Relaxed point defects in MgZn3O4 (P-43m)

Each is one defect in a periodic cell, named by the atoms that it adds and removes. Nearby atoms may have rearranged, and its site needn't be the most stable one. Unless it was free, the lattice is the bulk crystal's, which may come from another functional.

O in place of one Mg atom (Mg8O37Zn27, charge -1, atomic moments summing to 0.9 μB), loosely relaxed in r2SCAN:
72
Lattice="0 -4.5527 -9.1054 -9.1054 0 4.5527 -4.5527 9.1054 0" pbc="T T T"
O -3.421 1.135 -7.969
O -5.861 3.268 -7.888
Zn -4.566 -2.25 -6.836
Zn -2.267 0.017 -6.806
Zn -4.469 2.255 -6.782
Zn -6.894 4.637 -6.774
O -5.66 -3.408 -5.699
O -7.948 -1.114 -5.687
O -3.429 -1.119 -5.687
O -5.682 1.15 -5.706
O -7.985 3.42 -5.685
O -3.411 3.426 -5.671
O -5.7 5.693 -5.67
Zn -6.858 -2.316 -4.559
Mg -4.562 0.011 -4.562
Zn -6.837 2.269 -4.555
Mg -9.132 4.548 -4.553
Mg -4.548 4.564 -4.559
Zn -2.294 -2.259 -4.536
Mg -9.089 -0.025 -4.54
Zn -11.373 2.292 -4.549
Zn -2.27 2.285 -4.503
O -10.244 -1.103 -3.389
O -5.678 -1.1 -3.446
O -1.151 -1.131 -3.419
O -7.967 1.127 -3.42
O -3.446 1.131 -3.444
O -10.212 3.405 -3.401
O -5.682 3.417 -3.445
O -7.994 5.679 -3.429
O -7.829 -3.277 -3.263
Zn -9.092 -2.28 -2.284
Zn -4.617 -2.28 -2.303
Zn -6.829 -0.025 -2.272
Zn -9.097 2.261 -2.265
Zn -4.53 2.283 -2.281
Zn -6.838 4.531 -2.31
Zn -11.382 4.56 -2.295
Zn -2.258 0.008 -2.239
Zn -4.554 6.868 -2.245
O -1.283 1.299 -1.251
O -3.466 -1.129 -1.162
O -5.71 5.668 -1.155
O -7.982 -1.089 -1.088
O -10.236 1.145 -1.104
O -5.683 1.146 -1.145
O -7.968 3.424 -1.134
O -3.456 3.464 -1.128
O -10.211 5.685 -1.098
Zn -6.962 6.733 -0.126
Mg -9.111 0.017 0.04
Mg -4.552 0.021 -0.019
Zn -6.821 2.279 -0.007
Zn -2.267 2.312 0.011
Mg -9.113 4.533 0.003
Mg -4.562 4.584 -0.007
Zn -11.387 6.835 0.006
O -5.197 8.497 0.111
O -3.433 1.149 1.126
O -7.964 1.163 1.131
O -10.235 3.444 1.136
O -5.683 3.447 1.118
O -12.536 5.676 1.116
O -8.003 5.669 1.14
O -10.213 7.997 1.108
Zn -6.843 0.018 2.289
Zn -9.096 2.273 2.315
Zn -11.386 4.573 2.283
Zn -6.835 4.558 2.271
Zn -9.151 6.831 2.274
O -12.368 7.843 3.294
O -10.204 5.654 3.441

O in place of one Mg atom (Mg8O37Zn27, charge -3, atomic moments summing to 0.9 μB), loosely relaxed in r2SCAN:
72
Lattice="0 -4.5527 -9.1054 -9.1054 0 4.5527 -4.5527 9.1054 0" pbc="T T T"
O -3.441 1.141 -7.945
O -5.782 3.342 -7.919
Zn -4.55 2.367 -6.869
Zn -6.826 4.517 -6.871
Zn -4.573 -2.316 -6.849
Zn -2.323 0.067 -6.741
O -7.865 -1.021 -5.767
O -5.707 -3.442 -5.694
O -3.462 -1.164 -5.687
O -5.678 1.176 -5.717
O -8.012 3.416 -5.665
O -5.681 5.652 -5.718
O -3.391 3.349 -5.609
O -9.117 -2.99 -4.565
Zn -7.034 -2.405 -4.582
Zn -2.3 -2.343 -4.614
Mg -4.648 -0.036 -4.63
Zn -11.387 2.245 -4.556
Zn -6.836 2.261 -4.564
Mg -9.163 4.522 -4.552
Mg -4.546 4.534 -4.581
Mg -9.079 -0.089 -4.547
Zn -2.253 2.265 -4.374
O -1.16 -1.221 -3.468
O -5.697 -1.132 -3.47
O -3.564 1.084 -3.531
O -7.95 1.088 -3.423
O -10.186 3.327 -3.391
O -5.681 3.411 -3.433
O -8.005 5.641 -3.444
O -10.306 -1.004 -3.313
O -7.442 -3.175 -2.88
Zn -9.112 -2.366 -2.44
Zn -2.424 -0.158 -2.415
Zn -6.82 -0.08 -2.27
Zn -4.482 2.273 -2.258
Zn -6.841 4.524 -2.295
Zn -9.245 6.76 -2.326
Zn -4.534 6.809 -2.277
Zn -9.072 2.179 -2.242
Zn -11.261 4.389 -2.138
O -1.685 1.371 -1.659
O -3.499 -1.215 -1.191
O -5.702 5.653 -1.162
O -7.991 -1.095 -1.077
O -5.665 1.114 -1.141
O -7.933 3.361 -1.129
O -3.436 3.471 -1.113
O -10.241 1.147 -1.036
O -10.111 5.606 -1.013
Zn -11.373 6.793 -0.063
Zn -6.792 6.883 -0.053
Mg -4.512 -0.016 -0.035
Zn -6.806 2.217 0.03
Zn -2.085 2.189 0.026
Mg -4.542 4.577 -0.002
Mg -9.115 -0.017 0.058
Mg -9 4.489 0.062
O -3.416 1.132 1.113
O -5.659 3.418 1.102
O -12.511 5.639 1.09
O -7.938 5.714 1.101
O -10.198 7.96 1.084
O -7.971 1.122 1.166
O -10.162 3.44 1.165
Zn -6.775 4.623 2.216
Zn -6.844 -0.061 2.279
Zn -11.356 4.528 2.282
Zn -9.109 6.8 2.259
Zn -9.087 2.159 2.486
O -12.398 7.804 3.3
O -10.183 5.638 3.438

O in place of one Zn atom (Mg9O37Zn26, charge -4), relaxed in r2SCAN:
72
Lattice="0 -4.5527 -9.1054 -9.1054 0 4.5527 -4.5527 9.1054 0" pbc="T T T"
O -2.165 -0.803 -8.533
O -5.753 3.376 -8.014
O -3.455 1.373 -7.878
Zn -4.45 -2.297 -6.855
Zn -6.943 4.516 -6.921
Zn -2.176 0.192 -6.802
Zn -6.849 -0.13 -6.74
Zn -4.647 2.354 -6.744
O -5.636 -3.409 -5.718
O -3.368 -1.107 -5.749
O -7.982 3.374 -5.669
O -5.796 5.401 -5.72
O -5.702 1.071 -5.646
O -3.448 3.441 -5.607
O -8.075 -1.151 -5.525
Zn -1.567 -1.918 -5.37
Mg -4.526 -0.106 -4.595
Zn -6.898 2.217 -4.555
Mg -9.027 4.598 -4.564
Zn -6.851 -2.36 -4.522
Zn -11.352 2.335 -4.534
Mg -4.605 4.568 -4.541
Zn -2.312 2.373 -4.419
Mg -9.348 -0.287 -4.096
O -0.984 -1.105 -3.562
O -7.892 -3.584 -3.524
O -3.405 1.02 -3.483
O -5.761 3.4 -3.499
O -5.684 -1.17 -3.437
O -8.007 1.101 -3.417
O -10.171 3.463 -3.433
O -7.981 5.634 -3.339
Zn -4.651 2.179 -2.494
Zn -2.263 -0.182 -2.396
Zn -6.908 -0.075 -2.312
Zn -9.043 2.342 -2.28
Zn -11.417 4.533 -2.269
Zn -6.754 4.603 -2.283
Zn -9.127 6.736 -2.302
Zn -4.557 6.832 -2.32
O -9.498 -0.797 -2.026
O -3.609 3.341 -1.433
O -1.195 1.018 -1.181
O -5.652 1.194 -1.218
O -3.452 -1.201 -1.14
O -7.873 3.437 -1.106
O -10.206 5.578 -1.076
O -5.554 5.643 -1.08
O -10.194 1.457 -0.99
O -7.184 -0.781 -0.595
Mg -8.935 0.04 -0.238
Zn -2.542 2.088 -0.222
Mg -4.836 -0.179 -0.085
Zn -6.716 2.282 -0.002
Mg -9.064 4.462 0.031
Zn -6.821 6.729 -0.024
Mg -4.581 9.067 0.013
Mg -4.216 4.474 0.087
Zn -11.289 6.679 0.148
O -3.605 0.973 1.01
O -7.929 1.221 1.176
O -5.601 3.455 1.158
O -12.525 5.61 1.177
O -7.923 5.576 1.161
O -10.212 3.468 1.254
O -10.115 7.815 1.361
Zn -6.797 -0.029 2.235
Zn -9.116 2.241 2.344
Zn -9.026 6.646 2.416
Zn -11.358 4.544 2.455
O -12.533 7.971 3.385
O -10.194 5.64 3.574

O in place of one Zn atom (Mg9O37Zn26, charge -1, atomic moments summing to 0.9 μB), loosely relaxed in r2SCAN:
72
Lattice="0 -4.5527 -9.1054 -9.1054 0 4.5527 -4.5527 9.1054 0" pbc="T T T"
O -3.47 1.173 -7.988
O -5.705 3.437 -7.989
Zn -4.555 -2.257 -6.859
Zn -2.257 0.01 -6.865
Zn -6.948 4.497 -6.942
Zn -4.56 2.305 -6.834
O -0.141 -3.006 -6.127
O -5.662 -3.404 -5.719
O -7.96 -1.108 -5.692
O -3.458 -1.087 -5.701
O -5.704 1.162 -5.699
O -7.991 3.439 -5.681
O -3.402 3.392 -5.673
O -5.924 5.552 -5.541
Mg -9.102 -4.534 -4.552
Mg -4.58 0.04 -4.569
Zn -11.383 2.277 -4.554
Zn -6.832 2.31 -4.553
Mg -9.147 4.555 -4.553
Mg -4.473 4.581 -4.575
Zn -6.846 -2.273 -4.545
Zn -2.405 -2.162 -4.484
Mg -9.1 -0.003 -4.535
O -7.814 -3.566 -3.558
O -10.374 -0.987 -3.558
O -5.661 3.458 -3.459
O -5.667 -1.117 -3.445
O -1.15 -1.134 -3.419
O -7.946 1.143 -3.437
O -3.424 1.128 -3.435
O -10.21 3.383 -3.418
O -8.007 5.682 -3.418
Zn -4.605 -2.28 -2.269
Zn -6.86 -0.039 -2.287
Zn -2.294 0.013 -2.266
Zn -9.098 2.245 -2.278
Zn -4.556 2.295 -2.306
Zn -6.83 4.541 -2.298
Zn -11.385 4.551 -2.276
Zn -4.548 6.82 -2.286
O -5.683 1.156 -1.173
O -3.452 3.426 -1.166
O -3.441 -1.137 -1.142
O -10.236 1.129 -1.117
O -1.15 1.123 -1.135
O -7.966 3.415 -1.139
O -10.221 5.657 -1.109
O -5.695 5.679 -1.15
O -7.834 -1.012 -0.99
Mg -9.107 -0.012 -0.003
Mg -4.596 0.005 -0.042
Zn -6.837 2.244 -0.009
Zn -11.356 2.272 0.012
Zn -2.259 2.311 0.014
Mg -9.091 4.535 0.004
Mg -4.547 4.556 -0.015
Zn -11.385 6.822 -0.007
Zn -6.83 6.824 -0.029
O -3.461 1.137 1.081
O -10.225 3.425 1.146
O -5.694 3.43 1.103
O -7.964 5.688 1.116
O -10.208 7.984 1.145
O -7.993 1.147 1.154
O -12.501 5.678 1.161
Zn -6.831 -0.002 2.274
Zn -9.107 2.282 2.312
Zn -11.36 4.552 2.316
Zn -6.823 4.556 2.264
Zn -9.104 6.826 2.265
O -10.212 5.709 3.412
O -12.542 7.963 3.4

O in place of one Zn atom (Mg9O37Zn26, charge -3, atomic moments summing to 0.9 μB), loosely relaxed in r2SCAN:
72
Lattice="0 -4.5527 -9.1054 -9.1054 0 4.5527 -4.5527 9.1054 0" pbc="T T T"
O -1.954 -0.798 -8.47
O -5.733 3.381 -8.019
O -3.474 1.329 -7.926
Zn -6.874 4.499 -6.864
Zn -4.467 -2.279 -6.841
Zn -6.84 -0.072 -6.757
Zn -2.211 0.188 -6.817
Zn -4.622 2.348 -6.762
O -5.641 -3.414 -5.738
O -3.382 -1.078 -5.745
O -8.003 3.359 -5.686
O -8.022 -1.141 -5.565
O -5.695 1.1 -5.648
O -3.432 3.429 -5.624
O -5.793 5.378 -5.619
Zn -1.708 -1.997 -5.213
Mg -4.527 -0.063 -4.579
Zn -11.353 2.322 -4.551
Mg -9.047 4.586 -4.577
Zn -6.825 -2.348 -4.516
Zn -6.892 2.238 -4.55
Mg -4.569 4.526 -4.503
Zn -2.314 2.359 -4.433
Mg -9.234 -0.215 -4.215
O -7.876 -3.572 -3.536
O -1.042 -1.103 -3.529
O -5.655 -1.161 -3.432
O -7.977 1.095 -3.382
O -3.413 1.054 -3.441
O -10.182 3.447 -3.439
O -5.728 3.355 -3.441
O -7.978 5.638 -3.383
Zn -2.263 -0.135 -2.355
Zn -4.636 2.174 -2.372
Zn -6.832 -0.068 -2.283
Zn -9.053 2.342 -2.287
Zn -11.417 4.546 -2.277
Zn -6.788 4.586 -2.311
Zn -9.097 6.736 -2.308
Zn -4.557 6.832 -2.331
O -9.575 -0.944 -2.048
O -3.559 3.342 -1.313
O -1.164 1.043 -1.171
O -3.414 -1.203 -1.142
O -5.648 1.107 -1.119
O -10.246 1.401 -1.052
O -7.889 3.42 -1.106
O -10.197 5.592 -1.098
O -5.591 5.642 -1.117
O -7.559 -0.952 -0.797
Mg -9.055 0.061 -0.183
Zn -2.435 2.122 -0.147
Mg -4.615 -0.125 -0.022
Zn -6.75 2.271 0.016
Mg -9.071 4.476 0.022
Zn -6.806 6.732 -0.022
Mg -4.559 9.072 0.008
Mg -4.355 4.521 0.051
Zn -11.327 6.696 0.068
O -3.495 1.027 1.082
O -7.966 1.188 1.146
O -7.937 5.603 1.143
O -5.626 3.448 1.155
O -10.213 3.451 1.232
O -12.505 5.61 1.187
O -10.173 7.88 1.222
Zn -6.816 -0.014 2.233
Zn -9.097 2.256 2.339
Zn -9.073 6.712 2.332
Zn -11.354 4.543 2.434
O -12.53 7.964 3.371
O -10.179 5.665 3.52

O in place of one Zn atom (Mg9O37Zn26, charge +1, atomic moments summing to 0.9 μB), loosely relaxed in r2SCAN:
72
Lattice="0 -4.5527 -9.1054 -9.1054 0 4.5527 -4.5527 9.1054 0" pbc="T T T"
O -3.467 1.149 -7.969
O -5.669 3.475 -7.942
Zn -2.31 -0.012 -6.851
Zn -4.557 -2.28 -6.838
Zn -4.566 2.294 -6.814
Zn -6.874 4.573 -6.825
O -5.725 -3.421 -5.676
O -7.987 -1.142 -5.718
O -3.437 -1.138 -5.691
O -5.69 1.139 -5.671
O -8.025 3.424 -5.686
O -3.419 3.425 -5.652
O -5.85 5.551 -5.542
Zn -6.736 -2.14 -4.635
Mg -9.136 0.003 -4.606
Mg -4.5 0.038 -4.573
Zn -6.85 2.307 -4.576
Mg -9.118 -4.457 -4.461
Zn -2.308 -2.278 -4.543
Zn -11.415 2.268 -4.549
Mg -4.569 4.542 -4.518
Mg -9.128 4.562 -4.545
O -10.41 -1.007 -3.577
O -8.005 1.121 -3.458
O -5.609 -1.112 -3.443
O -1.113 -1.144 -3.439
O -3.384 1.129 -3.408
O -10.273 3.438 -3.413
O -5.7 3.388 -3.404
O -7.998 5.673 -3.402
O -7.861 -3.165 -3.166
Zn -6.759 0.068 -2.426
O -8.677 -2.279 -2.285
Zn -2.235 -0.004 -2.264
Zn -4.563 2.245 -2.286
Zn -9.107 2.273 -2.289
Zn -6.822 4.556 -2.274
Zn -9.066 6.841 -2.257
Zn -4.554 6.867 -2.223
Zn -11.282 4.482 -2.133
O -7.879 -1.388 -1.393
O -10.235 1.107 -1.161
O -5.72 1.082 -1.151
O -3.4 -1.115 -1.122
O -1.102 1.149 -1.114
O -7.97 3.401 -1.143
O -3.463 3.405 -1.149
O -10.16 5.671 -1.096
O -5.692 5.7 -1.119
Mg -9.135 -0.087 -0.096
Mg -4.571 -0.018 -0.013
Zn -11.348 2.26 0.012
Zn -6.836 2.253 -0.013
Zn -2.318 2.257 -0.009
Mg -9.033 4.537 0.031
Mg -4.571 4.545 -0.001
Zn -6.804 6.867 0.025
Zn -11.306 6.697 0.075
O -8.005 1.049 1.04
O -3.467 1.115 1.115
O -10.218 3.429 1.126
O -5.707 3.402 1.124
O -7.959 5.718 1.147
O -10.291 7.982 1.11
O -12.551 5.698 1.155
Zn -9.095 2.234 2.225
Zn -6.873 0.004 2.276
Zn -11.401 4.518 2.282
Zn -6.817 4.572 2.265
Zn -9.131 6.841 2.269
O -10.28 5.709 3.39
O -12.556 8.057 3.503

Mg in place of one O atom (Mg10O35Zn27, charge +2), relaxed in r2SCAN:
72
Lattice="0 -4.5527 -9.1054 -9.1054 0 4.5527 -4.5527 9.1054 0" pbc="T T T"
O -3.453 1.133 -7.99
O -5.657 3.429 -7.967
Zn -4.485 -2.258 -6.893
Zn -2.335 0.03 -6.825
Zn -4.613 2.212 -6.825
Zn -6.862 4.504 -6.843
O -5.633 -3.449 -5.757
O -8.033 -1.087 -5.784
O -3.438 -1.136 -5.663
O -5.721 1.069 -5.675
O -7.989 3.395 -5.698
O -3.479 3.321 -5.625
O -5.748 5.637 -5.646
Zn -6.773 -2.195 -4.944
Mg -9.142 -0.003 -4.587
Zn -11.415 2.219 -4.614
Zn -6.833 2.274 -4.584
Mg -9.111 4.523 -4.572
Zn -2.302 -2.274 -4.528
Mg -4.582 -0.029 -4.528
Zn -2.284 2.186 -4.514
Mg -4.584 4.519 -4.538
Mg -13.648 4.556 -4.544
O -10.308 -1.097 -3.458
O -8.01 1.127 -3.468
O -10.24 3.358 -3.47
O -5.758 -1.209 -3.388
O -1.118 -1.145 -3.438
O -3.442 1.068 -3.391
O -5.703 3.378 -3.421
O -7.972 5.631 -3.435
Mg -6.933 -2.384 -2.399
Zn -9.428 -2.321 -2.315
Zn -2.22 0.006 -2.273
Zn -6.837 0.231 -2.269
Zn -9.116 2.243 -2.281
Zn -4.542 2.273 -2.289
Zn -11.443 4.208 -2.285
Zn -6.819 4.501 -2.27
Zn -8.87 6.817 -2.251
Zn -4.588 6.824 -2.244
O -7.936 -1.21 -1.217
O -10.324 5.723 -1.215
O -3.377 -1.102 -1.107
O -10.236 1.095 -1.139
O -1.088 1.14 -1.124
O -5.671 1.157 -1.097
O -8.016 3.411 -1.146
O -3.439 3.413 -1.146
O -5.706 5.663 -1.134
Zn -2.302 2.262 -0.06
Mg -9.153 4.564 -0.052
Mg -9.089 -0.045 -0.039
Mg -4.54 0.008 0.003
Zn -6.854 2.306 0.013
Mg -4.563 4.538 -0.017
Zn -6.792 6.827 0.014
Zn -11.401 6.815 0.216
O -7.985 1.106 1.098
O -3.388 1.121 1.111
O -10.272 3.426 1.074
O -5.689 3.419 1.132
O -8.018 5.701 1.059
O -10.217 7.986 1.132
O -12.58 5.655 1.154
Zn -6.85 -0.016 2.25
Zn -9.151 2.266 2.194
Zn -6.855 4.606 2.183
Zn -11.399 4.513 2.266
Zn -9.102 6.806 2.274
O -10.259 5.665 3.375
O -12.534 7.99 3.422

Mg in place of one O atom (Mg10O35Zn27, charge +4), relaxed in r2SCAN:
72
Lattice="0 -4.5527 -9.1054 -9.1054 0 4.5527 -4.5527 9.1054 0" pbc="T T T"
O -3.465 1.163 -7.997
O -5.681 3.404 -7.962
Zn -4.445 -2.259 -6.913
Zn -2.369 0.092 -6.834
Zn -4.636 2.201 -6.821
Zn -6.862 4.502 -6.846
O -8.047 -1.098 -5.759
O -5.613 -3.458 -5.734
O -3.407 -1.142 -5.665
O -5.724 1.049 -5.665
O -7.975 3.394 -5.702
O -3.495 3.319 -5.631
O -5.721 5.624 -5.649
Zn -6.568 -2.001 -5.139
Mg -9.149 0.026 -4.605
Zn -11.409 2.215 -4.622
Zn -6.83 2.275 -4.592
Mg -9.08 4.51 -4.572
Zn -2.315 -2.286 -4.482
Mg -4.559 -0.02 -4.536
Zn -2.291 2.154 -4.473
Mg -4.595 4.491 -4.523
O -10.303 -1.076 -3.477
O -7.999 1.112 -3.479
O -10.228 3.363 -3.479
O -5.788 -1.257 -3.42
O -1.108 -1.134 -3.446
O -3.477 1.082 -3.387
O -5.719 3.37 -3.415
O -7.965 5.616 -3.424
Mg -6.936 -2.372 -2.38
Zn -2.265 0.01 -2.318
Zn -6.811 0.256 -2.29
Zn -9.056 2.214 -2.28
Zn -4.558 2.294 -2.267
Zn -6.811 4.489 -2.252
Zn -8.859 6.799 -2.256
Zn -4.581 6.78 -2.292
Zn -9.677 -2.009 -2.024
Zn -11.159 3.973 -2.013
O -10.37 5.675 -1.252
O -7.975 -1.241 -1.246
O -1.12 1.158 -1.163
O -3.386 -1.107 -1.128
O -10.232 1.104 -1.142
O -5.675 1.149 -1.093
O -8.021 3.413 -1.133
O -3.448 3.427 -1.14
O -5.706 5.68 -1.137
Mg -4.77 8.875 -0.24
Zn -2.311 2.275 -0.073
Mg -9.069 0.005 -0.001
Mg -4.527 0.015 -0.002
Zn -6.83 2.322 0.022
Mg -4.57 4.55 -0.012
Mg -9.131 4.559 -0.015
Zn -6.836 6.798 0
Zn -11.399 6.807 0.264
O -7.958 1.133 1.114
O -3.366 1.122 1.106
O -10.283 3.421 1.062
O -12.578 5.627 1.13
O -8.034 5.71 1.076
O -10.213 7.992 1.11
O -5.684 3.429 1.166
Zn -6.825 0.002 2.242
Zn -9.148 2.277 2.184
Zn -6.866 4.635 2.177
Zn -11.401 4.507 2.268
Zn -9.112 6.83 2.285
O -10.265 5.673 3.359
O -12.505 7.965 3.374

Mg in place of one O atom (Mg10O35Zn27, charge +3, atomic moments summing to 0.5 μB), relaxed in r2SCAN:
72
Lattice="0 -4.5527 -9.1054 -9.1054 0 4.5527 -4.5527 9.1054 0" pbc="T T T"
O -3.465 1.157 -7.993
O -5.66 3.43 -7.966
Zn -4.47 -2.259 -6.907
Zn -2.366 0.072 -6.823
Zn -4.63 2.215 -6.819
Zn -6.863 4.504 -6.848
O -5.619 -3.46 -5.754
O -8.04 -1.086 -5.781
O -3.426 -1.143 -5.663
O -5.719 1.057 -5.668
O -7.979 3.392 -5.703
O -3.488 3.315 -5.614
O -5.743 5.628 -5.638
Zn -6.656 -2.087 -5.057
Mg -9.144 0.015 -4.601
Zn -11.412 2.218 -4.62
Zn -6.832 2.27 -4.586
Mg -9.091 4.515 -4.575
Zn -2.314 -2.279 -4.493
Mg -4.573 -0.031 -4.525
Zn -2.287 2.158 -4.481
Mg -4.591 4.508 -4.523
O -10.322 -1.067 -3.474
O -7.998 1.11 -3.47
O -10.218 3.348 -3.478
O -5.782 -1.249 -3.405
O -1.11 -1.137 -3.446
O -3.455 1.061 -3.38
O -5.712 3.371 -3.417
O -7.976 5.625 -3.424
Mg -6.984 -2.43 -2.436
Zn -2.232 -0.002 -2.278
Zn -6.821 0.213 -2.28
Zn -9.071 2.221 -2.276
Zn -4.551 2.276 -2.28
Zn -6.813 4.498 -2.263
Zn -8.885 6.808 -2.252
Zn -4.585 6.815 -2.262
Zn -9.593 -2.112 -2.128
Zn -11.254 4.056 -2.108
O -7.963 -1.236 -1.244
O -3.445 3.421 -1.15
O -10.359 5.69 -1.242
O -3.388 -1.112 -1.118
O -10.233 1.101 -1.141
O -5.679 1.146 -1.101
O -1.098 1.151 -1.138
O -8.016 3.416 -1.139
O -5.704 5.673 -1.138
Zn -2.309 2.271 -0.072
Mg -4.61 9.04 -0.074
Mg -9.076 -0.019 -0.021
Mg -4.535 0.01 -0.003
Zn -6.839 2.314 0.013
Mg -4.564 4.547 -0.019
Mg -9.137 4.567 -0.032
Zn -6.799 6.824 0.006
Zn -11.404 6.814 0.214
O -7.97 1.12 1.103
O -3.378 1.123 1.105
O -10.277 3.426 1.064
O -5.685 3.425 1.142
O -12.579 5.653 1.141
O -8.017 5.711 1.062
O -10.22 7.984 1.112
Zn -6.838 -0.012 2.241
Zn -9.15 2.272 2.186
Zn -6.855 4.622 2.176
Zn -11.402 4.515 2.263
Zn -9.106 6.819 2.271
O -10.261 5.673 3.362
O -12.52 7.986 3.405

Zn in place of one O atom (Mg9O35Zn28, charge +4), loosely relaxed in r2SCAN:
72
Lattice="0 -4.5527 -9.1054 -9.1054 0 4.5527 -4.5527 9.1054 0" pbc="T T T"
O -3.459 1.149 -8.002
O -5.68 3.404 -7.962
Zn -4.473 -2.263 -6.908
Zn -2.364 0.071 -6.835
Zn -4.625 2.196 -6.835
Zn -6.863 4.504 -6.848
O -8.043 -1.105 -5.755
O -5.634 -3.453 -5.729
O -3.415 -1.151 -5.671
O -5.725 1.057 -5.676
O -3.489 3.33 -5.651
O -7.979 3.399 -5.703
O -5.716 5.626 -5.659
Zn -6.615 -2.041 -5.057
Mg -9.151 0.017 -4.606
Mg -4.546 -0.005 -4.562
Zn -11.412 2.213 -4.624
Zn -6.832 2.276 -4.6
Mg -9.092 4.513 -4.579
Zn -2.309 -2.288 -4.503
Zn -2.292 2.178 -4.497
Mg -4.595 4.487 -4.535
O -10.299 -1.087 -3.474
O -8.015 1.125 -3.485
O -10.242 3.373 -3.484
O -5.767 -1.225 -3.419
O -1.119 -1.14 -3.442
O -3.467 1.089 -3.401
O -5.714 3.365 -3.422
O -7.963 5.612 -3.437
Zn -6.883 -2.324 -2.321
Zn -2.266 0.016 -2.316
Zn -6.827 0.298 -2.289
Zn -9.084 2.232 -2.286
Zn -4.551 2.291 -2.274
Zn -6.81 4.482 -2.262
Zn -8.821 6.801 -2.261
Zn -4.592 6.776 -2.292
Zn -9.604 -2.058 -2.075
Zn -11.193 4.045 -2.056
O -7.98 -1.214 -1.22
O -1.122 1.153 -1.154
O -10.333 5.67 -1.226
O -3.381 -1.103 -1.119
O -10.241 1.107 -1.149
O -5.669 1.15 -1.094
O -8.015 3.404 -1.142
O -3.448 3.421 -1.139
O -5.714 5.674 -1.138
Mg -4.753 8.887 -0.222
Zn -2.316 2.27 -0.065
Mg -9.102 0.016 0.009
Mg -4.527 0.015 0.002
Zn -6.834 2.313 0.022
Mg -9.114 4.532 -0.003
Mg -4.574 4.544 -0.015
Zn -6.832 6.794 0.01
Zn -11.399 6.802 0.299
O -7.968 1.127 1.113
O -3.376 1.123 1.114
O -10.28 3.416 1.071
O -12.584 5.617 1.13
O -8.031 5.7 1.081
O -10.209 7.992 1.115
O -5.69 3.424 1.153
Zn -6.83 0.001 2.242
Zn -9.15 2.27 2.196
Zn -6.862 4.615 2.183
Zn -11.402 4.5 2.273
Zn -9.106 6.823 2.285
O -10.265 5.67 3.358
O -12.512 7.959 3.369

Zn in place of one O atom (Mg9O35Zn28, charge +3, atomic moments summing to 0.6 μB), relaxed in r2SCAN:
72
Lattice="0 -4.5527 -9.1054 -9.1054 0 4.5527 -4.5527 9.1054 0" pbc="T T T"
O -3.458 1.146 -7.992
O -5.664 3.426 -7.956
Zn -4.476 -2.259 -6.903
Zn -2.358 0.057 -6.822
Zn -4.619 2.208 -6.821
Zn -6.865 4.509 -6.838
O -8.031 -1.1 -5.767
O -5.629 -3.452 -5.746
O -3.427 -1.145 -5.662
O -5.721 1.065 -5.671
O -7.98 3.396 -5.693
O -3.478 3.333 -5.636
O -5.733 5.634 -5.644
Zn -6.678 -2.113 -4.991
Mg -9.139 0.009 -4.593
Zn -11.409 2.213 -4.618
Zn -6.833 2.27 -4.577
Mg -9.095 4.523 -4.569
Zn -2.312 -2.281 -4.497
Mg -4.568 -0.021 -4.538
Zn -2.285 2.18 -4.5
Mg -4.582 4.512 -4.527
O -10.309 -1.086 -3.465
O -7.997 1.11 -3.461
O -10.228 3.355 -3.476
O -5.768 -1.232 -3.389
O -1.113 -1.138 -3.442
O -3.453 1.078 -3.395
O -5.708 3.382 -3.419
O -7.983 5.639 -3.419
Zn -7.058 -2.507 -2.512
Zn -2.246 0.002 -2.291
Zn -6.82 0.189 -2.278
Zn -9.078 2.227 -2.277
Zn -4.555 2.279 -2.281
Zn -6.817 4.509 -2.268
Zn -4.58 6.802 -2.277
Zn -8.912 6.823 -2.248
Zn -9.536 -2.125 -2.131
Zn -11.254 4.115 -2.122
O -7.946 -1.222 -1.225
O -10.339 5.707 -1.226
O -3.385 -1.107 -1.117
O -10.235 1.102 -1.142
O -5.68 1.146 -1.105
O -1.105 1.152 -1.142
O -8.013 3.418 -1.144
O -3.444 3.42 -1.15
O -5.702 5.678 -1.137
Zn -2.313 2.271 -0.066
Mg -4.653 8.995 -0.115
Mg -9.089 -0.011 -0.013
Mg -4.535 0.014 -0.002
Zn -6.841 2.311 0.008
Mg -4.566 4.545 -0.019
Mg -9.126 4.559 -0.023
Zn -6.808 6.821 0.006
Zn -11.389 6.821 0.194
O -7.973 1.121 1.105
O -3.379 1.123 1.111
O -10.273 3.426 1.07
O -5.686 3.422 1.138
O -12.562 5.654 1.131
O -8.014 5.708 1.074
O -10.215 7.988 1.119
Zn -6.835 -0.008 2.239
Zn -9.147 2.274 2.191
Zn -6.852 4.609 2.184
Zn -11.4 4.516 2.266
Zn -9.105 6.822 2.277
O -10.255 5.669 3.369
O -12.517 7.979 3.4
